Relaxed structures: Li2HgSnTe4

In Li2HgSnTe4, one Sn atom in 4 was replaced by Sb or Pb. All runs used one cell of 32 atoms, in which the atoms and the lattice relaxed.

Li2HgSnTe4 (I-42m), relaxed in r2SCAN (VASP):
{"group": "I-42m", "cell": {"a": 6.406, "c": 12.851}, "sites": [["Hg", "2a", 0, 0, 0], ["Li", "4d", 0, 0.5, 0.25], ["Sn", "2b", 0, 0, 0.5], ["Te", "8i", 0.2436, 0.2436, 0.3692]]}

Li2HgSnTe4 (I-42m), relaxed in PBEsol (VASP):
{"group": "I-42m", "cell": {"a": 6.365, "c": 12.621}, "sites": [["Hg", "2a", 0, 0, 0], ["Li", "4d", 0, 0.5, 0.25], ["Sn", "2b", 0, 0, 0.5], ["Te", "8i", 0.2454, 0.2454, 0.3673]]}

Sb substituting for Sn in Li2HgSnTe4 (I-42m), 1 in 4, relaxed in r2SCAN (VASP):
{"group": "I-4m2", "cell": {"a": 9.098, "c": 25.674}, "sites": [["Hg", "4e", 0, 0, 0.2517], ["Hg", "4f", 0, 0.5, 0.5025], ["Li", "16j", 0.2469, 0.2501, 0.1254], ["Sb", "2b", 0, 0, 0.5], ["Sn", "2a", 0, 0, 0], ["Sn", "2c", 0, 0.5, 0.25], ["Sn", "2d", 0, 0.5, 0.75], ["Te", "8i", 0, 0.242, 0.9339], ["Te", "8i", 0, 0.2532, 0.4341], ["Te", "8i", 0, 0.2549, 0.1857], ["Te", "8i", 0, 0.2582, 0.6838]]}

Sb substituting for Sn in Li2HgSnTe4 (I-42m), 1 in 4, relaxed in PBEsol (VASP):
{"group": "I-4m2", "cell": {"a": 9.04, "c": 25.183}, "sites": [["Hg", "4e", 0, 0, 0.2503], ["Hg", "4f", 0, 0.5, 0.503], ["Li", "16j", 0.2491, 0.2506, 0.1255], ["Sb", "2b", 0, 0, 0.5], ["Sn", "2a", 0, 0, 0], ["Sn", "2c", 0, 0.5, 0.25], ["Sn", "2d", 0, 0.5, 0.75], ["Te", "8i", 0, 0.2434, 0.9327], ["Te", "8i", 0, 0.2542, 0.1841], ["Te", "8i", 0, 0.2549, 0.4334], ["Te", "8i", 0, 0.2554, 0.6834]]}

Pb substituting for Sn in Li2HgSnTe4 (I-42m), 1 in 4, relaxed in r2SCAN (VASP):
{"group": "I-4m2", "cell": {"a": 9.096, "c": 25.638}, "sites": [["Hg", "4e", 0, 0, 0.2508], ["Hg", "4f", 0, 0.5, 0.0022], ["Li", "16j", 0.2465, 0.2493, 0.8747], ["Pb", "2b", 0, 0, 0.5], ["Sn", "2a", 0, 0, 0], ["Sn", "2c", 0, 0.5, 0.25], ["Sn", "2d", 0, 0.5, 0.75], ["Te", "8i", 0, 0.2452, 0.9355], ["Te", "8i", 0, 0.2494, 0.4315], ["Te", "8i", 0, 0.2557, 0.185], ["Te", "8i", 0, 0.2571, 0.6844]]}

Pb substituting for Sn in Li2HgSnTe4 (I-42m), 1 in 4, relaxed in PBEsol (VASP):
{"group": "I-4m2", "cell": {"a": 9.033, "c": 25.192}, "sites": [["Hg", "4e", 0, 0, 0.2506], ["Hg", "4f", 0, 0.5, 0.0022], ["Li", "16j", 0.2468, 0.2496, 0.8746], ["Pb", "2b", 0, 0, 0.5], ["Sn", "2a", 0, 0, 0], ["Sn", "2c", 0, 0.5, 0.25], ["Sn", "2d", 0, 0.5, 0.75], ["Te", "8i", 0, 0.2471, 0.9346], ["Te", "8i", 0, 0.2508, 0.4305], ["Te", "8i", 0, 0.2542, 0.184], ["Te", "8i", 0, 0.2552, 0.6835]]}
